Relaxed structures from a DFT study of CHNC adsorbed on Ru(10-11)

They can include metastable forms and reference structures, such as a clean host or a free molecule. Learned potentials proposed many of the starting structures, and made any amorphous part.

A slab (C2HNRu56), relaxed in rev-vdW-DF2 with the first 28 atoms held:
60
Lattice="9.7555 0 0 -4.8777 9.4871 0 0 0 22.5" pbc="T T F"
Ru 3.493 0 6
Ru 8.371 1.355 6
Ru 3.493 2.711 6
Ru -1.385 4.066 6
Ru 3.493 5.421 6
Ru -1.385 6.777 6
Ru 3.493 8.132 6
Ru 0.866 0 6.343
Ru 5.743 1.355 6.343
Ru 0.866 2.711 6.343
Ru 5.744 4.066 6.343
Ru 0.866 5.421 6.343
Ru 5.744 6.777 6.343
Ru 0.866 8.132 6.343
Ru 7.241 0 8.058
Ru 2.363 1.355 8.058
Ru 7.241 2.711 8.058
Ru 2.363 4.066 8.058
Ru -2.515 5.421 8.058
Ru 2.363 6.777 8.058
Ru -2.515 8.132 8.058
Ru 4.614 0 8.401
Ru -0.264 1.355 8.401
Ru 4.614 2.711 8.401
Ru -0.264 4.066 8.401
Ru 4.614 5.421 8.401
Ru -0.264 6.777 8.401
Ru 4.614 8.132 8.401
Ru 6.096 1.367 10.137
Ru 6.103 4.059 10.134
Ru 1.238 5.427 10.132
Ru 1.215 0.003 10.159
Ru 1.251 2.73 10.156
Ru 6.081 6.777 10.155
Ru 1.204 8.14 10.153
Ru 8.34 0.002 10.479
Ru 3.468 1.344 10.478
Ru 8.349 2.708 10.47
Ru 3.486 4.092 10.456
Ru -1.408 5.41 10.49
Ru 3.464 6.786 10.489
Ru -1.416 8.131 10.491
Ru 4.995 0.011 12.146
Ru 4.967 2.72 12.131
Ru 4.992 5.413 12.142
Ru 0.126 6.777 12.134
Ru 4.992 8.118 12.142
Ru 0.169 1.321 12.168
Ru 0.16 4.136 12.189
Ru 2.364 5.456 12.436
Ru -2.552 6.759 12.421
Ru 2.325 8.138 12.422
Ru -2.502 9.416 12.439
Ru 7.24 1.298 12.509
Ru 2.382 2.703 12.529
Ru 7.228 4.095 12.502
C 8.335 2.684 13.445
N -0.137 2.889 13.812
C 1.016 2.063 13.932
H 1.171 1.559 14.895

A slab (C2HNRu56), relaxed in rev-vdW-DF2 with the first 28 atoms held:
60
Lattice="9.7555 0 0 -4.8777 9.4871 0 0 0 22.5" pbc="T T F"
Ru 3.493 0 6
Ru 8.371 1.355 6
Ru 3.493 2.711 6
Ru -1.385 4.066 6
Ru 3.493 5.421 6
Ru -1.385 6.777 6
Ru 3.493 8.132 6
Ru 0.866 0 6.343
Ru 5.743 1.355 6.343
Ru 0.866 2.711 6.343
Ru 5.744 4.066 6.343
Ru 0.866 5.421 6.343
Ru 5.744 6.777 6.343
Ru 0.866 8.132 6.343
Ru 7.241 0 8.058
Ru 2.363 1.355 8.058
Ru 7.241 2.711 8.058
Ru 2.363 4.066 8.058
Ru -2.515 5.421 8.058
Ru 2.363 6.777 8.058
Ru -2.515 8.132 8.058
Ru 4.614 0 8.401
Ru -0.264 1.355 8.401
Ru 4.614 2.711 8.401
Ru -0.264 4.066 8.401
Ru 4.614 5.421 8.401
Ru -0.264 6.777 8.401
Ru 4.614 8.132 8.401
Ru 1.223 0.016 10.134
Ru 1.22 2.708 10.137
Ru 1.241 8.14 10.131
Ru 6.129 1.344 10.156
Ru 6.091 4.075 10.162
Ru 1.201 5.425 10.153
Ru 6.083 6.788 10.155
Ru 3.471 1.364 10.471
Ru 8.346 2.727 10.478
Ru 3.462 4.072 10.478
Ru -1.415 5.432 10.493
Ru 3.465 6.774 10.488
Ru -1.408 8.151 10.488
Ru 3.485 9.467 10.456
Ru 0.088 1.356 12.13
Ru 0.115 4.061 12.144
Ru 4.994 5.449 12.142
Ru 0.126 6.788 12.132
Ru 4.997 8.151 12.145
Ru 5.043 2.759 12.168
Ru 0.164 9.427 12.188
Ru 7.25 4.148 12.44
Ru 2.327 5.421 12.42
Ru -2.551 6.801 12.421
Ru 2.369 8.106 12.436
Ru 7.261 1.376 12.53
Ru 2.362 2.777 12.505
Ru -2.525 9.468 12.508
C 3.457 1.385 13.447
N 4.744 1.188 13.808
C 5.893 2.021 13.931
H 6.041 2.527 14.894

A slab (C2HNRu56), relaxed in rev-vdW-DF2 with the first 28 atoms held:
60
Lattice="9.7555 0 0 -4.8777 9.4871 0 0 0 22.5" pbc="T T F"
Ru 3.493 0 6
Ru 8.371 1.355 6
Ru 3.493 2.711 6
Ru -1.385 4.066 6
Ru 3.493 5.421 6
Ru -1.385 6.777 6
Ru 3.493 8.132 6
Ru 0.866 0 6.343
Ru 5.743 1.355 6.343
Ru 0.866 2.711 6.343
Ru 5.744 4.066 6.343
Ru 0.866 5.421 6.343
Ru 5.744 6.777 6.343
Ru 0.866 8.132 6.343
Ru 7.241 0 8.058
Ru 2.363 1.355 8.058
Ru 7.241 2.711 8.058
Ru 2.363 4.066 8.058
Ru -2.515 5.421 8.058
Ru 2.363 6.777 8.058
Ru -2.515 8.132 8.058
Ru 4.614 0 8.401
Ru -0.264 1.355 8.401
Ru 4.614 2.711 8.401
Ru -0.264 4.066 8.401
Ru 4.614 5.421 8.401
Ru -0.264 6.777 8.401
Ru 4.614 8.132 8.401
Ru 1.214 5.419 10.145
Ru 1.251 8.129 10.119
Ru 1.227 0.02 10.158
Ru 6.117 1.364 10.159
Ru 1.224 2.705 10.152
Ru 6.1 4.074 10.162
Ru 6.09 6.79 10.157
Ru 8.354 0 10.475
Ru 3.465 1.364 10.487
Ru 8.346 2.715 10.492
Ru 3.464 4.078 10.47
Ru -1.411 5.426 10.489
Ru 3.48 6.777 10.49
Ru -1.412 8.137 10.479
Ru 0.099 1.352 12.126
Ru 5.007 2.796 12.15
Ru 0.146 4.051 12.144
Ru 5.013 5.445 12.141
Ru 0.137 6.772 12.124
Ru 5.038 8.168 12.141
Ru 0.151 9.396 12.118
Ru 7.254 4.135 12.439
Ru 2.337 5.421 12.42
Ru -2.529 6.797 12.429
Ru 2.376 8.074 12.427
Ru 7.224 1.363 12.528
Ru 2.359 2.76 12.514
Ru -2.471 9.481 12.547
C 5.406 1.286 13.538
C 3.07 1.416 13.961
N 4.412 1.717 14.262
H 2.419 1.495 14.85

A slab (C2HNRu56), relaxed in rev-vdW-DF2 with the first 28 atoms held:
60
Lattice="9.7555 0 0 -4.8777 9.4871 0 0 0 22.5" pbc="T T F"
Ru 3.493 0 6
Ru 8.371 1.355 6
Ru 3.493 2.711 6
Ru -1.385 4.066 6
Ru 3.493 5.421 6
Ru -1.385 6.777 6
Ru 3.493 8.132 6
Ru 0.866 0 6.343
Ru 5.743 1.355 6.343
Ru 0.866 2.711 6.343
Ru 5.744 4.066 6.343
Ru 0.866 5.421 6.343
Ru 5.744 6.777 6.343
Ru 0.866 8.132 6.343
Ru 7.241 0 8.058
Ru 2.363 1.355 8.058
Ru 7.241 2.711 8.058
Ru 2.363 4.066 8.058
Ru -2.515 5.421 8.058
Ru 2.363 6.777 8.058
Ru -2.515 8.132 8.058
Ru 4.614 0 8.401
Ru -0.264 1.355 8.401
Ru 4.614 2.711 8.401
Ru -0.264 4.066 8.401
Ru 4.614 5.421 8.401
Ru -0.264 6.777 8.401
Ru 4.614 8.132 8.401
Ru 1.241 0.016 10.122
Ru 1.22 5.437 10.15
Ru 1.216 8.133 10.14
Ru 6.093 1.359 10.157
Ru 1.212 2.723 10.15
Ru 6.098 4.069 10.16
Ru 6.123 6.786 10.167
Ru 8.344 0.005 10.474
Ru 3.467 1.371 10.49
Ru 8.342 2.717 10.493
Ru 3.47 4.072 10.482
Ru -1.416 5.417 10.484
Ru 3.471 6.774 10.454
Ru -1.398 8.158 10.463
Ru 0.124 1.375 12.134
Ru 5 2.686 12.14
Ru 0.133 4.087 12.142
Ru 0.09 6.792 12.143
Ru 4.987 8.199 12.145
Ru 0.138 9.468 12.146
Ru 5.022 5.376 12.196
Ru 2.326 0.014 12.422
Ru 7.213 1.346 12.425
Ru 2.333 2.72 12.422
Ru 7.255 4.005 12.444
Ru 2.334 5.413 12.455
Ru -2.55 6.793 12.537
Ru 2.357 8.139 12.505
C 3.852 6.856 13.278
C 5.963 6.116 14.047
N 4.603 6.272 14.248
H 6.448 5.586 14.884

A slab (C2HNRu56), relaxed in rev-vdW-DF2 with the first 28 atoms held:
60
Lattice="9.7555 0 0 -4.8777 9.4871 0 0 0 22.5" pbc="T T F"
Ru 3.493 0 6
Ru 8.371 1.355 6
Ru 3.493 2.711 6
Ru -1.385 4.066 6
Ru 3.493 5.421 6
Ru -1.385 6.777 6
Ru 3.493 8.132 6
Ru 0.866 0 6.343
Ru 5.743 1.355 6.343
Ru 0.866 2.711 6.343
Ru 5.744 4.066 6.343
Ru 0.866 5.421 6.343
Ru 5.744 6.777 6.343
Ru 0.866 8.132 6.343
Ru 7.241 0 8.058
Ru 2.363 1.355 8.058
Ru 7.241 2.711 8.058
Ru 2.363 4.066 8.058
Ru -2.515 5.421 8.058
Ru 2.363 6.777 8.058
Ru -2.515 8.132 8.058
Ru 4.614 0 8.401
Ru -0.264 1.355 8.401
Ru 4.614 2.711 8.401
Ru -0.264 4.066 8.401
Ru 4.614 5.421 8.401
Ru -0.264 6.777 8.401
Ru 4.614 8.132 8.401
Ru 1.227 0.006 10.129
Ru 6.095 1.382 10.139
Ru 1.246 2.703 10.127
Ru 6.11 4.064 10.133
Ru 1.233 5.42 10.155
Ru 6.094 6.777 10.153
Ru 1.216 8.145 10.156
Ru 8.351 0.025 10.486
Ru 3.469 1.354 10.475
Ru -1.393 2.74 10.482
Ru 3.482 4.075 10.477
Ru -1.41 5.434 10.491
Ru 3.473 6.786 10.478
Ru -1.409 8.135 10.481
Ru 4.989 0.009 12.142
Ru 5.008 2.715 12.129
Ru 5.043 5.407 12.138
Ru 0.147 6.807 12.122
Ru 5.003 8.133 12.136
Ru 0.113 1.397 12.243
Ru 0.168 4.136 12.199
Ru 2.315 0.019 12.421
Ru 2.377 2.731 12.428
Ru 2.399 5.449 12.437
Ru -2.552 6.823 12.422
Ru 2.34 8.128 12.425
Ru 7.207 1.243 12.491
Ru 7.261 4.108 12.584
C -1.221 2.381 13.422
C -0.815 4.561 13.929
N -1.422 3.377 14.323
H -0.818 5.371 14.666
